Relaxed surfaces of Co3Se4 (C2/m)

Miller indices refer to the conventional cell with roughly a = 11.9 Å, b = 3.6 Å, c = 6.2 Å, beta = 119.0°. A slab's termination, or an adsorbate's site, needn't be the most stable one. Unless it was free, the lattice is the bulk crystal's, which may come from another functional.

A (30-1) slab (36 Co and 48 Se atoms, net moment 0.1 μB), relaxed in r2SCAN:
84
Lattice="7.1408 0 0 3.5614 16.2923 0 0 0 26.7165" pbc="T T F"
Se 7.114 11.862 6.994
Se 3.547 11.884 7.079
Se 3.54 14.899 7.54
Co 7.126 9.602 7.573
Co 5.319 13.341 7.579
Co 8.909 13.341 7.555
Se 7.114 14.935 7.583
Se 5.34 9.546 9.046
Se 8.917 9.533 9.036
Se 1.773 1.339 9.061
Se 5.348 1.338 9.058
Co 3.555 11.213 9.362
Co 5.335 15.149 9.403
Co 8.92 15.166 9.377
Co 3.56 2.792 9.529
Co 7.131 2.793 9.533
Se 1.775 4.395 9.476
Se 5.344 4.398 9.478
Co 7.131 11.247 9.461
Se 8.933 12.695 9.73
Se 5.32 12.695 9.778
Se 3.56 7.139 11.028
Se 7.132 7.134 11.026
Se 3.559 15.367 11.145
Se 7.133 15.359 11.144
Co 7.13 4.642 11.293
Co 3.556 4.651 11.288
Co 5.361 8.671 11.331
Co 8.9 8.67 11.331
Co 1.779 0.722 11.417
Co 5.347 0.726 11.42
Se 3.558 10.29 11.579
Se 7.132 10.296 11.614
Se 3.563 2.209 11.781
Se 7.136 2.208 11.784
Se 1.785 4.855 13.068
Se 5.357 4.852 13.066
Se 5.347 12.957 13.113
Se 8.921 12.955 13.116
Co 3.567 6.479 13.314
Co 7.137 6.475 13.319
Co 5.327 10.473 13.353
Co 8.945 10.478 13.362
Co 3.564 14.473 13.401
Co 7.135 14.476 13.396
Se 1.784 7.995 13.601
Se 5.351 7.996 13.599
Se 5.346 16.097 13.648
Se 8.915 16.099 13.65
Se 3.574 2.451 14.931
Se 7.147 2.451 14.935
Se 3.573 10.661 15.136
Se 7.139 10.656 15.101
Co 1.79 3.938 15.298
Co 5.363 3.933 15.295
Co 0.013 0.008 15.427
Co 3.58 0.017 15.423
Co 5.371 12.282 15.383
Co 8.91 12.28 15.384
Se 3.572 5.585 15.571
Se 7.138 5.592 15.572
Se 3.57 13.812 15.687
Se 7.14 13.818 15.689
Se 1.81 8.256 16.93
Se 5.338 8.256 16.985
Se 1.795 0.264 17.24
Se 5.366 0.261 17.237
Co 3.579 1.866 17.182
Co 7.15 1.868 17.186
Co 1.796 5.803 17.313
Co 5.351 5.785 17.34
Co 7.14 9.704 17.254
Co 3.575 9.738 17.353
Se 1.797 3.32 17.654
Se 5.362 3.321 17.658
Se 5.354 11.419 17.678
Se 8.932 11.404 17.668
Se 7.157 6.016 19.132
Co 1.812 7.611 19.133
Co 7.145 11.35 19.141
Se 3.591 6.053 19.176
Co 5.363 7.61 19.16
Se 3.584 9.068 19.635
Se 7.157 9.09 19.721
